Relaxed crystal structures

Ba3WO6 (Cc), relaxed in r2SCAN:
{"group": "Cc", "cell": {"a": 10.548, "b": 18.564, "c": 10.586, "beta": 107.83}, "sites": [["Ba", "4a", 0, 0.0695, 0], ["Ba", "4a", 0.0538, 0.2588, 0.8637], ["Ba", "4a", 0.0515, 0.107, 0.3777], ["Ba", "4a", 0.1031, 0.4291, 0.4018], ["Ba", "4a", 0.3192, 0.4073, 0.1216], ["Ba", "4a", 0.3159, 0.2661, 0.6027], ["Ba", "4a", 0.3407, 0.0899, 0.1799], ["Ba", "4a", 0.4089, 0.221, 0.9627], ["Ba", "4a", 0.4189, 0.0789, 0.5397], ["W", "4a", 0.1957, 0.084, 0.7495], ["W", "4a", 0.2019, 0.4184, 0.7577], ["W", "4a", 0.2022, 0.2552, 0.2552], ["O", "4a", 0.0678, 0.3618, 0.6324], ["O", "4a", 0.0519, 0.0241, 0.761], ["O", "4a", 0.0759, 0.1537, 0.6402], ["O", "4a", 0.0868, 0.4167, 0.8702], ["O", "4a", 0.0918, 0.1762, 0.1686], ["O", "4a", 0.102, 0.3194, 0.1299], ["O", "4a", 0.1101, 0.264, 0.3831], ["O", "4a", 0.1236, 0.4937, 0.1754], ["O", "4a", 0.1948, 0.1329, 0.9109], ["O", "4a", 0.1961, 0.0312, 0.588], ["O", "4a", 0.2907, 0.3311, 0.8416], ["O", "4a", 0.3101, 0.4148, 0.6412], ["O", "4a", 0.3143, 0.1802, 0.3802], ["O", "4a", 0.3227, 0.3314, 0.3575], ["O", "4a", 0.3323, 0.0163, 0.8479], ["O", "4a", 0.3294, 0.2426, 0.1624], ["O", "4a", 0.3278, 0.4725, 0.8946], ["O", "4a", 0.3469, 0.1426, 0.7386]]}

K4WO5 (I4), relaxed in r2SCAN:
{"group": "I4", "cell": {"a": 7.974, "c": 5.52}, "sites": [["W", "2a", 0, 0, 0.08], ["O", "2a", 0, 0, 0.4053], ["O", "8c", 0.221, 0.0729, 0.0073], ["K", "8c", 0.1987, 0.4024, 0.0293]]}

K2O2 (Cmce), relaxed in r2SCAN:
{"group": "Cmce", "cell": {"a": 6.695, "b": 6.963, "c": 6.448}, "sites": [["K", "8e", 0.25, 0.341, 0.25], ["O", "8f", 0, 0.0874, 0.0687]]}

K6W2O9 (Fm-3m), relaxed in r2SCAN:
{"group": "Fm-3m", "cell": {"a": 11.964}, "sites": [["O", "4a", 0, 0, 0], ["K", "24e", 0.2048, 0, 0], ["W", "8c", 0.25, 0.25, 0.25], ["O", "32f", 0.1639, 0.1639, 0.1639]]}

K3WO5 (R-3m), relaxed in r2SCAN:
{"group": "R-3m", "cell": {"a": 8.059, "c": 19.691}, "sites": [["O", "6c", 0, 0, 0.0382], ["W", "6c", 0, 0, 0.2486], ["O", "6c", 0, 0, 0.3392], ["K", "18h", 0.1693, 0.8307, 0.0836], ["O", "18h", 0.1208, 0.8792, 0.2192]]}

Cs6W2O9 (Fm-3m), relaxed in r2SCAN:
{"group": "Fm-3m", "cell": {"a": 12.233}, "sites": [["O", "4a", 0, 0, 0], ["Cs", "24e", 0.2388, 0, 0], ["W", "8c", 0.25, 0.25, 0.25], ["O", "32f", 0.3341, 0.3341, 0.3341]]}

Cs6W2O9 (Fm-3m), relaxed in r2SCANh:
{"group": "Fm-3m", "cell": {"a": 12.219}, "sites": [["O", "4a", 0, 0, 0], ["Cs", "24e", 0.2385, 0, 0], ["W", "8c", 0.25, 0.25, 0.25], ["O", "32f", 0.3339, 0.3339, 0.3339]]}

Cs6W2O9 (I4/m), relaxed in r2SCAN:
{"group": "I4/m", "cell": {"a": 8.065, "c": 12.998}, "sites": [["Cs", "4e", 0, 0, 0.2281], ["Cs", "8h", 0.1768, 0.2965, 0], ["W", "4d", 0, 0.5, 0.25], ["O", "2a", 0, 0, 0], ["O", "16i", 0.1107, 0.3594, 0.3305]]}

Rb6W2O9 (I4/m), relaxed in r2SCAN:
{"group": "I4/m", "cell": {"a": 7.797, "c": 12.279}, "sites": [["Rb", "4e", 0, 0, 0.228], ["Rb", "8h", 0.1824, 0.2916, 0], ["W", "4d", 0, 0.5, 0.25], ["O", "2a", 0, 0, 0], ["O", "16i", 0.0909, 0.3388, 0.3353]]}

Cs16W7O29 (Pm), relaxed in r2SCAN:
{"group": "Pm", "cell": {"a": 8.64, "b": 13.084, "c": 11.436, "beta": 90.34}, "sites": [["Cs", "1a", 0, 0, 0], ["Cs", "1a", 0.1556, 0, 0.6318], ["Cs", "1a", 0.4823, 0, 0.9268], ["Cs", "1a", 0.6559, 0, 0.2798], ["Cs", "1b", 0.1849, 0.5, 0.5185], ["Cs", "1b", 0.4713, 0.5, 0.8962], ["Cs", "1b", 0.617, 0.5, 0.2967], ["Cs", "1b", 0.9637, 0.5, 0.0046], ["Cs", "2c", 0.294, 0.3153, 0.1666], ["Cs", "2c", 0.4908, 0.2551, 0.5066], ["Cs", "2c", 0.8127, 0.2512, 0.7942], ["Cs", "2c", 0.9783, 0.2357, 0.4194], ["W", "1a", 0.2147, 0, 0.2967], ["W", "1a", 0.6997, 0, 0.6311], ["W", "1b", 0.7237, 0.5, 0.6212], ["W", "2c", 0.2587, 0.2562, 0.7912], ["W", "2c", 0.7489, 0.2581, 0.1314], ["O", "1a", 0.0091, 0, 0.2828], ["O", "1a", 0.302, 0, 0.1564], ["O", "1a", 0.4953, 0, 0.6434], ["O", "1a", 0.7857, 0, 0.773], ["O", "1b", 0.3101, 0.5, 0.2934], ["O", "1b", 0.5186, 0.5, 0.6069], ["O", "1b", 0.7759, 0.5, 0.7724], ["O", "2c", 0.1801, 0.2693, 0.6468], ["O", "2c", 0.1877, 0.354, 0.8852], ["O", "2c", 0.2013, 0.1346, 0.8459], ["O", "2c", 0.2725, 0.1117, 0.3754], ["O", "2c", 0.4641, 0.2637, 0.7831], ["O", "2c", 0.6599, 0.2432, 0.271], ["O", "2c", 0.6616, 0.3624, 0.056], ["O", "2c", 0.7275, 0.1432, 0.0496], ["O", "2c", 0.7607, 0.1119, 0.5549], ["O", "2c", 0.7972, 0.388, 0.5525], ["O", "2c", 0.9484, 0.2867, 0.1527]]}

Rb16W7O29 (P1), relaxed in r2SCAN:
{"group": "P1", "cell": {"a": 8.192, "b": 12.756, "c": 10.91, "alpha": 92.62, "beta": 90.14, "gamma": 89.63}, "sites": [["Rb", "1a", 0, 0.004, 0], ["Rb", "1a", 0.1553, 0.9831, 0.6432], ["Rb", "1a", 0.4857, 0.0069, 0.9308], ["Rb", "1a", 0.6504, 0.0174, 0.2736], ["Rb", "1a", 0.1786, 0.5013, 0.5328], ["Rb", "1a", 0.4756, 0.5017, 0.9061], ["Rb", "1a", 0.615, 0.5177, 0.2957], ["Rb", "1a", 0.9645, 0.5111, 0.0093], ["Rb", "1a", 0.2831, 0.347, 0.1822], ["Rb", "1a", 0.2922, 0.7037, 0.1722], ["Rb", "1a", 0.4847, 0.254, 0.514], ["Rb", "1a", 0.4809, 0.7483, 0.5039], ["Rb", "1a", 0.8124, 0.252, 0.8026], ["Rb", "1a", 0.8168, 0.7453, 0.7897], ["Rb", "1a", 0.9726, 0.2225, 0.436], ["Rb", "1a", 0.9778, 0.7371, 0.4217], ["W", "1a", 0.2045, -0.006, 0.3033], ["W", "1a", 0.7004, -0.0083, 0.632], ["W", "1a", 0.7089, 0.4932, 0.628], ["W", "1a", 0.2591, 0.2564, 0.8028], ["W", "1a", 0.2664, 0.7376, 0.7984], ["W", "1a", 0.7482, 0.2708, 0.1419], ["W", "1a", 0.7435, 0.7547, 0.1331], ["O", "1a", 0.9935, 0.0134, 0.272], ["O", "1a", 0.3163, 0.9866, 0.1635], ["O", "1a", 0.4896, 0.9679, 0.6533], ["O", "1a", 0.794, 0.0243, 0.7761], ["O", "1a", 0.3017, 0.5326, 0.3103], ["O", "1a", 0.4937, 0.4793, 0.6313], ["O", "1a", 0.784, 0.5133, 0.7809], ["O", "1a", 0.1693, 0.2771, 0.6563], ["O", "1a", 0.1679, 0.7204, 0.6521], ["O", "1a", 0.1984, 0.357, 0.913], ["O", "1a", 0.1966, 0.6423, 0.9003], ["O", "1a", 0.1918, 0.1327, 0.8517], ["O", "1a", 0.2145, 0.8653, 0.8592], ["O", "1a", 0.2724, 0.1025, 0.3987], ["O", "1a", 0.2342, 0.8762, 0.3832], ["O", "1a", 0.475, 0.2539, 0.787], ["O", "1a", 0.4804, 0.7236, 0.7774], ["O", "1a", 0.6205, 0.2625, 0.2735], ["O", "1a", 0.6539, 0.7843, 0.2797], ["O", "1a", 0.6797, 0.3767, 0.0536], ["O", "1a", 0.6412, 0.6444, 0.0643], ["O", "1a", 0.7384, 0.1509, 0.0524], ["O", "1a", 0.7292, 0.8647, 0.0383], ["O", "1a", 0.7305, 0.0964, 0.5311], ["O", "1a", 0.7945, 0.8744, 0.5714], ["O", "1a", 0.7921, 0.3744, 0.5624], ["O", "1a", 0.7627, 0.6008, 0.5373], ["O", "1a", 0.9516, 0.2973, 0.1908], ["O", "1a", 0.9505, 0.7172, 0.1545]]}

Cs16W7O29 (P1), relaxed in r2SCAN:
{"group": "P1", "cell": {"a": 8.534, "b": 13.169, "c": 11.644, "alpha": 89.28, "beta": 90.19, "gamma": 90.33}, "sites": [["Cs", "1a", 0, 0, 0], ["Cs", "1a", 0.1817, 0.0089, 0.6328], ["Cs", "1a", 0.5225, 0.0094, 0.9191], ["Cs", "1a", 0.675, 0.0031, 0.2965], ["Cs", "1a", 0.1991, 0.5066, 0.6423], ["Cs", "1a", 0.5427, 0.5057, 0.8775], ["Cs", "1a", 0.6699, 0.5014, 0.2992], ["Cs", "1a", 0.992, 0.5045, 0.9834], ["Cs", "1a", 0.3234, 0.2414, 0.1284], ["Cs", "1a", 0.3253, 0.7721, 0.128], ["Cs", "1a", 0.5202, 0.2574, 0.5194], ["Cs", "1a", 0.5124, 0.7411, 0.5154], ["Cs", "1a", 0.8476, 0.2633, 0.7921], ["Cs", "1a", 0.8462, 0.7463, 0.7922], ["Cs", "1a", 0.9967, 0.2786, 0.4384], ["Cs", "1a", 0.9886, 0.7388, 0.4395], ["W", "1a", 0.217, 0.0043, 0.2966], ["W", "1a", 0.731, 0.0051, 0.6272], ["W", "1a", 0.7773, 0.5044, 0.5953], ["W", "1a", 0.2939, 0.257, 0.8066], ["W", "1a", 0.2951, 0.7561, 0.8055], ["W", "1a", 0.7793, 0.2646, 0.1358], ["W", "1a", 0.7759, 0.744, 0.1345], ["O", "1a", 0.0118, -0.0012, 0.2732], ["O", "1a", 0.3121, 0.0071, 0.1594], ["O", "1a", 0.5254, 0.0188, 0.647], ["O", "1a", 0.8269, -0.0046, 0.7639], ["O", "1a", 0.9227, 0.5077, 0.4769], ["O", "1a", 0.5674, 0.5037, 0.5552], ["O", "1a", 0.8444, 0.5016, 0.7479], ["O", "1a", 0.7842, 0.3608, 0.5923], ["O", "1a", 0.7819, 0.6479, 0.5958], ["O", "1a", 0.2119, 0.2605, 0.6654], ["O", "1a", 0.2045, 0.754, 0.6671], ["O", "1a", 0.2396, 0.3689, 0.8819], ["O", "1a", 0.2424, 0.6442, 0.8851], ["O", "1a", 0.2262, 0.1473, 0.8834], ["O", "1a", 0.2363, 0.8659, 0.8823], ["O", "1a", 0.2693, 0.117, 0.3714], ["O", "1a", 0.2797, 0.8938, 0.3733], ["O", "1a", 0.5006, 0.2533, 0.7979], ["O", "1a", 0.5009, 0.7583, 0.7886], ["O", "1a", 0.6916, 0.2595, 0.2747], ["O", "1a", 0.6902, 0.7399, 0.2741], ["O", "1a", 0.6928, 0.3678, 0.0587], ["O", "1a", 0.7008, 0.6384, 0.0569], ["O", "1a", 0.7397, 0.1481, 0.065], ["O", "1a", 0.7209, 0.86, 0.0658], ["O", "1a", 0.8048, 0.1128, 0.5511], ["O", "1a", 0.7709, 0.8957, 0.5444], ["O", "1a", 0.9845, 0.289, 0.1484], ["O", "1a", 0.9835, 0.7322, 0.1448]]}

Cs16W7O29 (P1), relaxed in r2SCAN:
{"group": "P1", "cell": {"a": 8.421, "b": 13.304, "c": 11.712, "alpha": 89.55, "beta": 90.11, "gamma": 89.68}, "sites": [["Cs", "1a", 0, 0.015, 0.005], ["Cs", "1a", 0.1893, 0.0032, 0.6318], ["Cs", "1a", 0.5272, 0.0099, 0.9205], ["Cs", "1a", 0.6998, 0.0198, 0.2672], ["Cs", "1a", 0.1797, 0.5043, 0.6601], ["Cs", "1a", 0.5448, 0.484, 0.9155], ["Cs", "1a", 0.7065, 0.4843, 0.3001], ["Cs", "1a", 1.0164, 0.4948, 0.0151], ["Cs", "1a", 0.3504, 0.2258, 0.122], ["Cs", "1a", 0.3422, 0.7639, 0.1085], ["Cs", "1a", 0.5327, 0.2322, 0.495], ["Cs", "1a", 0.5407, 0.753, 0.5059], ["Cs", "1a", 0.8525, 0.2447, 0.8027], ["Cs", "1a", 0.8665, 0.7561, 0.8034], ["Cs", "1a", 1.0175, 0.2457, 0.4082], ["Cs", "1a", 1.0242, 0.7579, 0.4219], ["W", "1a", 0.2421, -0.0152, 0.2927], ["W", "1a", 0.7468, -0.0058, 0.6269], ["W", "1a", 0.741, 0.5011, 0.6208], ["W", "1a", 0.3028, 0.2525, 0.7821], ["W", "1a", 0.3161, 0.7509, 0.7904], ["W", "1a", 0.8154, 0.2624, 0.1356], ["W", "1a", 0.7925, 0.7394, 0.1378], ["O", "1a", 0.0347, 0.9641, 0.2962], ["O", "1a", 0.3122, -0.0062, 0.1489], ["O", "1a", 0.2964, 0.0945, 0.3704], ["O", "1a", 0.3305, 0.8753, 0.3552], ["O", "1a", 0.536, -0.0043, 0.6265], ["O", "1a", 0.8209, 1.0061, 0.7689], ["O", "1a", 0.8177, 0.096, 0.5419], ["O", "1a", 0.8193, 0.8777, 0.5729], ["O", "1a", 0.5307, 0.5156, 0.6254], ["O", "1a", 0.8254, 0.5084, 0.7607], ["O", "1a", 0.7923, 0.3839, 0.5584], ["O", "1a", 0.8236, 0.5989, 0.5351], ["O", "1a", 0.2184, 0.2647, 0.6426], ["O", "1a", 0.2266, 0.7435, 0.652], ["O", "1a", 0.248, 0.3594, 0.8651], ["O", "1a", 0.2662, 0.6408, 0.8705], ["O", "1a", 0.2331, 0.1401, 0.8484], ["O", "1a", 0.2399, 0.8578, 0.8632], ["O", "1a", 0.512, 0.2468, 0.7681], ["O", "1a", 0.5251, 0.7608, 0.7769], ["O", "1a", 0.9324, 0.3709, 0.2047], ["O", "1a", 0.7092, 0.1542, 0.0629], ["O", "1a", 0.9924, 0.1828, 0.1557], ["O", "1a", 0.6685, 0.2654, 0.2533], ["O", "1a", 0.7792, 0.3443, 0.0105], ["O", "1a", 0.7158, 0.7573, 0.2776], ["O", "1a", 0.697, 0.6327, 0.0775], ["O", "1a", 0.7498, 0.8475, 0.0519], ["O", "1a", 1.001, 0.7151, 0.1463]]}
